Relaxed point defects in Na3ErV2O8 (P21/c)

Each is one defect in a periodic cell, named by the atoms that it adds and removes. Nearby atoms may have rearranged, and its site needn't be the most stable one. Unless it was free, the lattice is the bulk crystal's, which may come from another functional.

Ge in place of one Na atom (Er8GeNa23O64V16, charge +1), loosely relaxed in HSE06:
112
Lattice="0.3869 9.7011 7.142 -0.3869 9.7011 -7.142 -10.543 0 7.1592" pbc="T T T"
O -0.645 8.288 -5.346
O -1.921 10.992 -3.942
Er -0.209 9.624 -3.622
O -3.872 8.42 -3.324
O -1.291 8.303 -2.221
Na -0.146 6.215 -2.093
Na -0.151 15.957 -2.099
V -2.952 7.934 -1.966
O -5.376 11.059 -1.821
O -3.211 6.239 -1.714
O -1.652 3.531 -1.457
Ge -2.427 11.162 -1.29
O -1.713 13.024 -1.241
O -3.499 8.753 -0.626
O -4.523 13.217 -0.193
Na -5.594 9.513 -0.137
Er -2.733 4.844 -0.036
Er -2.806 14.61 0.006
O -6.353 6.12 0.238
O -0.919 6.129 0.235
O -0.893 15.734 0.187
O -1.909 10.799 0.499
O -7.391 10.637 0.695
O -3.785 6.166 1.434
O -3.808 15.896 1.442
Na -8.172 8.316 1.494
Na -2.68 8.286 1.486
Na -2.722 18.054 1.52
V -5.447 6.61 1.61
V -0.015 6.619 1.604
V -5.485 16.324 1.621
V -0.007 16.282 1.556
O -2.326 3.486 1.687
O -7.781 13.165 1.746
O -5.67 8.314 1.849
O -2.315 13.211 1.772
V -2.532 1.78 1.905
O -0.255 8.326 1.868
V -7.982 11.458 2.004
V -2.517 11.534 1.969
Na -5.296 3.443 2.1
Na 0.111 3.418 2.108
Na -5.348 13.177 2.109
O -4.182 1.308 2.162
O -9.631 11.011 2.228
O -4.129 11.075 2.191
O -6.043 5.802 2.925
O -0.612 5.799 2.915
O -6.089 15.509 2.926
O -0.593 15.481 2.879
O -1.571 10.983 3.247
Na -2.709 5.03 3.389
O -7.049 10.987 3.366
Er -5.279 0.007 3.579
Na -7.953 4.827 3.623
Er -5.263 9.68 3.577
Na -8.054 14.57 3.563
Na -2.577 14.64 3.557
O -8.906 8.411 3.788
O -3.408 8.446 3.793
O -4.456 13.589 4.237
O -9.891 3.903 4.28
O -4.451 3.852 4.262
O -9.999 13.568 4.307
O -6.337 8.359 4.971
O -0.868 8.385 5.017
O -6.333 18.051 5.02
Na -5.279 6.208 5.101
Na -5.244 15.904 5.057
V -8.003 7.938 5.167
V -2.531 7.926 5.17
V -7.995 17.609 5.181
O -4.827 11.068 5.293
O -2.758 6.21 5.392
O -10.505 11.032 5.374
O -8.232 15.907 5.44
O -8.232 6.246 5.45
V -5.062 12.773 5.544
V -10.53 3.083 5.568
V -5.079 3.059 5.574
Na -2.376 11.096 5.591
V -10.519 12.742 5.628
Na -7.825 1.394 5.685
Na -7.721 11.039 5.659
O -6.727 13.205 5.733
O -6.724 3.561 5.752
O -3.154 8.698 6.488
O -8.591 8.787 6.463
O -8.618 18.428 6.476
O -4.171 13.266 6.917
O -9.653 3.565 6.958
O -9.573 13.174 6.957
Na 0.334 9.655 7.083
Er -7.832 4.845 7.171
Na -5.014 9.755 7.198
Er -7.76 14.544 7.162
O -5.99 6.116 7.395
Na -10.341 9.837 7.367
O -1.584 10.686 7.708
O -6.986 10.663 7.823
O -8.886 15.866 8.543
O -8.894 6.194 8.581
Na -7.746 8.3 8.617
O -7.381 13.169 8.894
O -5.335 8.321 9.003
V -7.615 11.464 9.127
O -9.285 11.007 9.282
Na -10.34 13.199 9.305
O -6.739 10.961 10.502
Er -10.289 9.669 10.754
O -8.503 8.386 10.937
O -9.918 11.082 12.438

Ge in place of one Na atom (Er8GeNa23O64V16, atomic moments summing to 0.9 μB), loosely relaxed in HSE06:
112
Lattice="0.3869 9.7011 7.142 -0.3869 9.7011 -7.142 -10.543 0 7.1592" pbc="T T T"
O -0.696 8.287 -5.345
O -1.957 10.898 -4.056
Er -0.221 9.607 -3.589
Er -5.656 9.716 -3.508
O -3.895 8.407 -3.286
Na -0.16 6.169 -2.153
O -1.295 8.258 -2.212
Na -0.136 15.939 -2.154
V -2.957 7.888 -1.944
O -3.192 6.175 -1.766
O -0.316 11.006 -1.789
O -5.536 11.079 -1.763
Ge -2.247 11.225 -1.461
O -1.614 3.516 -1.424
O -1.757 13.073 -1.291
O -3.534 8.577 -0.557
O -4.621 13.299 -0.194
Er -2.713 4.855 -0.044
Na -5.381 9.729 0.049
Er -2.8 14.571 -0.043
O -0.917 15.767 0.144
O -0.9 6.134 0.193
O -6.332 6.091 0.28
O -1.921 10.777 0.518
O -7.386 10.603 0.762
Na -8.143 8.312 1.446
O -3.803 15.881 1.444
O -3.767 6.138 1.464
Na -2.669 8.297 1.532
V -0.03 16.291 1.521
V -5.428 6.603 1.639
V -0.02 6.64 1.572
V -5.469 16.333 1.638
Na -2.732 18.03 1.565
O -2.327 3.471 1.677
O -7.745 13.16 1.744
O -2.347 13.195 1.727
V -2.566 1.761 1.836
O -0.265 8.344 1.845
O -5.65 8.308 1.874
V -2.527 11.507 1.931
V -7.98 11.461 2.049
O -4.222 1.298 2.13
Na 0.106 3.422 2.134
Na -5.272 3.471 2.069
Na -5.321 13.168 2.087
O -4.16 11.029 2.152
O -9.627 11.03 2.287
O -0.604 15.45 2.828
O -0.642 5.825 2.873
O -6.026 5.809 2.962
O -6.059 15.514 2.95
O -1.574 10.972 3.235
Na -2.688 4.978 3.407
O -7.055 11.007 3.423
Na -2.673 14.733 3.413
Er -5.266 9.689 3.59
Na -7.974 14.518 3.623
O -8.918 8.381 3.734
Na -7.836 4.703 3.759
O -3.411 8.481 3.822
O -4.449 3.797 4.231
O -9.938 13.608 4.228
O -4.431 13.55 4.213
O -9.872 3.9 4.297
O -6.365 8.343 4.939
O -0.874 8.391 5.026
O -6.361 18.051 5.01
Na -5.274 6.242 5.139
V -8.031 7.948 5.136
Na -5.26 15.938 5.108
V -2.538 7.922 5.184
V -8.015 17.605 5.175
O -4.835 11.063 5.321
O -2.783 6.207 5.359
O -8.269 6.268 5.478
Na -2.368 11.144 5.479
V -5.045 12.778 5.54
O -8.209 15.906 5.467
V -10.498 3.071 5.589
V -5.122 3.086 5.566
V -10.445 12.843 5.618
Na -7.761 1.341 5.734
O -6.76 3.651 5.691
Na -7.639 11.047 5.715
O -6.699 13.234 5.732
O -8.617 8.862 6.395
O -3.171 8.646 6.522
O -8.652 18.439 6.459
O -4.145 13.271 6.907
O -9.624 3.547 6.985
Na 0.251 9.595 7.034
O -9.512 13.152 7.043
Er -7.832 4.863 7.198
Er -7.775 14.524 7.204
Na -10.367 9.891 7.347
Na -4.879 9.886 7.331
O -6.008 6.149 7.423
O -1.661 10.704 7.602
O -6.953 10.65 7.854
O -8.906 15.913 8.494
O -8.894 6.227 8.571
Na -7.716 8.322 8.57
O -7.321 13.159 8.94
O -5.299 8.33 9.035
V -7.601 11.455 9.151
O -9.273 11.003 9.286
Na -10.363 13.19 9.315
O -6.767 10.921 10.533
Er -10.293 9.671 10.744
O -8.532 8.349 10.922
O -9.901 11.073 12.438

Ge in place of one Na atom (Er8GeNa23O64V16, charge -1), loosely relaxed in HSE06:
112
Lattice="0.3869 9.7011 7.142 -0.3869 9.7011 -7.142 -10.543 0 7.1592" pbc="T T T"
O -0.619 8.346 -5.241
O -1.884 10.978 -4.076
Er -5.66 9.709 -3.494
O -3.839 8.49 -3.275
Na -0.146 6.254 -2.107
O -1.265 8.386 -2.098
Na -0.284 15.708 -2.02
V -2.931 7.976 -1.911
O -5.599 11.073 -1.757
O -3.177 6.256 -1.737
O -1.659 3.532 -1.466
Ge -2.251 11.593 -1.463
O -1.651 13.379 -1.224
O -3.541 8.669 -0.544
Er -2.747 4.862 -0.054
O -4.707 13.345 -0.15
Er -2.867 14.628 0.034
Na -5.282 9.886 0.148
O -0.92 6.108 0.216
Na -10.855 9.842 0.162
O -6.416 6.081 0.258
O -1.065 15.924 0.284
O -1.862 10.902 0.494
O -7.372 10.644 0.648
O -3.826 6.159 1.405
Na -8.202 8.309 1.471
Na -2.679 8.262 1.531
O -3.865 15.928 1.528
Na -2.681 18.045 1.526
V -5.493 6.595 1.599
V -0.038 6.628 1.591
V -0.056 16.358 1.605
O -2.357 3.495 1.67
O -7.788 13.15 1.718
V -5.538 16.339 1.673
V -2.556 1.777 1.845
O -0.268 8.34 1.815
O -2.411 13.227 1.786
O -5.724 8.299 1.857
V -2.536 11.523 1.918
V -7.988 11.438 1.959
Na -5.309 3.447 2.079
Na 0.077 3.367 2.054
O -9.628 10.944 2.112
O -4.162 10.978 2.094
Na -5.366 13.159 2.14
O -4.197 1.279 2.154
O -6.054 5.78 2.93
O -0.686 5.862 2.903
O -0.607 15.519 2.928
O -6.163 15.502 2.96
O -1.609 10.96 3.23
O -7.034 10.965 3.303
Na -2.674 4.936 3.462
Na -2.624 14.715 3.506
Er -5.273 9.654 3.575
Na -8.159 14.521 3.569
Na -7.896 4.694 3.683
Er -10.674 9.75 3.724
O -8.921 8.352 3.825
O -3.437 8.442 3.783
O -4.467 3.801 4.243
O -9.917 3.854 4.226
O -10.108 13.467 4.158
O -4.443 13.589 4.236
O -6.345 8.35 4.98
O -0.911 8.314 4.96
O -6.404 17.991 4.951
Na -5.314 6.185 5.116
Na -5.284 15.921 5.105
V -8.004 7.872 5.183
V -2.571 7.911 5.166
O -9.754 10.96 5.246
V -8.064 17.585 5.158
O -4.87 11.072 5.291
O -8.222 6.167 5.415
O -2.87 6.213 5.397
O -8.328 15.889 5.432
V -10.544 3.07 5.539
Na -2.385 11.104 5.509
V -10.465 12.589 5.54
V -5.07 12.786 5.542
Na -7.748 1.337 5.643
V -5.136 3.082 5.58
Na -7.592 11.006 5.62
O -6.774 3.639 5.668
O -6.719 13.238 5.719
O -8.651 18.445 6.448
O -8.597 8.605 6.536
O -3.168 8.712 6.483
O -9.654 3.56 6.922
O -4.174 13.262 6.918
O -9.653 13.207 6.987
Er -7.841 4.852 7.181
Na -10.352 9.855 7.234
Er -7.904 14.493 7.154
Na -4.975 9.795 7.272
O -6.038 6.166 7.426
O -1.633 10.73 7.61
O -7.004 10.637 7.8
O -8.956 15.9 8.49
O -8.922 6.162 8.606
Na -7.763 8.294 8.659
O -7.386 13.146 8.885
O -5.365 8.336 9.066
V -7.636 11.441 9.104
Na -10.4 13.2 9.23
O -9.296 10.98 9.285
O -6.752 10.933 10.469
Er -10.339 9.651 10.743
O -8.553 8.383 10.909
O -9.954 11.064 12.439

Ge in place of one Na atom (Er8GeNa23O64V16, charge -2, atomic moments summing to 0.9 μB), loosely relaxed in HSE06:
112
Lattice="0.3869 9.7011 7.142 -0.3869 9.7011 -7.142 -10.543 0 7.1592" pbc="T T T"
O -0.608 8.367 -5.243
O -1.882 10.935 -4.151
Er -5.658 9.708 -3.489
O -3.842 8.476 -3.289
Na -0.139 6.258 -2.096
O -1.275 8.379 -2.099
Na -0.301 15.697 -2.016
V -2.939 7.966 -1.92
O -3.182 6.246 -1.743
O -5.602 11.065 -1.746
O -1.65 3.54 -1.45
Ge -2.258 11.58 -1.401
O -1.628 13.397 -1.234
O -3.561 8.654 -0.557
O -4.708 13.352 -0.156
Er -2.746 4.866 -0.048
Er -2.825 14.595 0.08
O -0.917 6.105 0.21
Na -10.864 9.846 0.158
Na -5.26 9.913 0.178
O -6.405 6.069 0.251
O -1.047 15.946 0.298
O -1.807 10.956 0.387
O -7.379 10.633 0.663
O -3.818 6.167 1.407
Na -8.196 8.321 1.474
Na -2.69 8.338 1.537
O -3.866 15.95 1.524
Na -2.668 18.043 1.518
V -5.492 6.588 1.596
V -0.039 6.625 1.59
V -0.039 16.379 1.615
O -2.355 3.492 1.666
O -7.773 13.147 1.72
V -5.537 16.344 1.668
V -2.564 1.768 1.809
O -0.266 8.332 1.813
O -2.342 13.299 1.773
O -5.747 8.282 1.853
V -2.553 11.537 1.905
Na 0.067 3.367 2.049
V -7.993 11.437 1.97
O -4.204 1.266 2.136
Na -5.31 3.441 2.078
O -4.216 10.889 2.081
O -9.638 10.957 2.116
Na -5.315 13.101 2.135
Na 0.081 13.173 2.059
O -6.049 5.769 2.927
O -0.689 5.852 2.898
O -0.59 15.556 2.947
O -6.159 15.498 2.954
O -1.608 10.919 3.285
O -7.061 10.953 3.32
Na -2.666 4.915 3.484
Er -5.255 9.667 3.549
Na -2.605 14.7 3.5
Er 0.144 9.684 3.587
Na -8.156 14.524 3.564
Na -7.892 4.689 3.69
Er -10.683 9.76 3.736
O -8.938 8.351 3.831
O -3.466 8.39 3.796
O -10.098 13.464 4.139
O -4.48 3.791 4.231
O -9.92 3.857 4.223
O -4.447 13.595 4.248
O -6.409 17.987 4.94
O -6.363 8.347 4.978
O -0.916 8.294 4.965
Na -5.299 6.199 5.115
Na -5.288 15.918 5.097
V -8.012 7.873 5.187
V -2.577 7.889 5.175
V -8.074 17.587 5.153
O -9.76 10.962 5.252
O -4.885 11.077 5.297
O -8.224 6.163 5.419
O -2.859 6.197 5.409
O -8.336 15.888 5.431
V -10.537 3.074 5.543
Na -2.396 11.117 5.455
V -10.462 12.602 5.534
Na -7.746 1.325 5.649
V -5.131 3.078 5.579
Na -7.594 10.998 5.622
V -5.076 12.789 5.552
O -6.774 3.63 5.671
O -6.723 13.241 5.724
O -8.607 8.605 6.542
O -3.179 8.694 6.492
O -8.65 18.448 6.451
O -9.646 3.573 6.924
O -4.176 13.261 6.929
O -9.641 13.221 6.987
Er -7.827 4.852 7.186
Er -7.914 14.5 7.159
Na -4.957 9.812 7.286
Na -10.358 9.879 7.25
O -6.038 6.175 7.42
O -1.659 10.74 7.556
O -7 10.641 7.8
O -8.936 15.919 8.498
O -8.921 6.156 8.61
Na -7.778 8.306 8.669
O -7.374 13.152 8.886
O -5.376 8.34 9.07
V -7.63 11.446 9.107
O -9.281 10.983 9.295
O -6.737 10.942 10.47
O -8.563 8.387 10.916
O -9.924 11.072 12.456
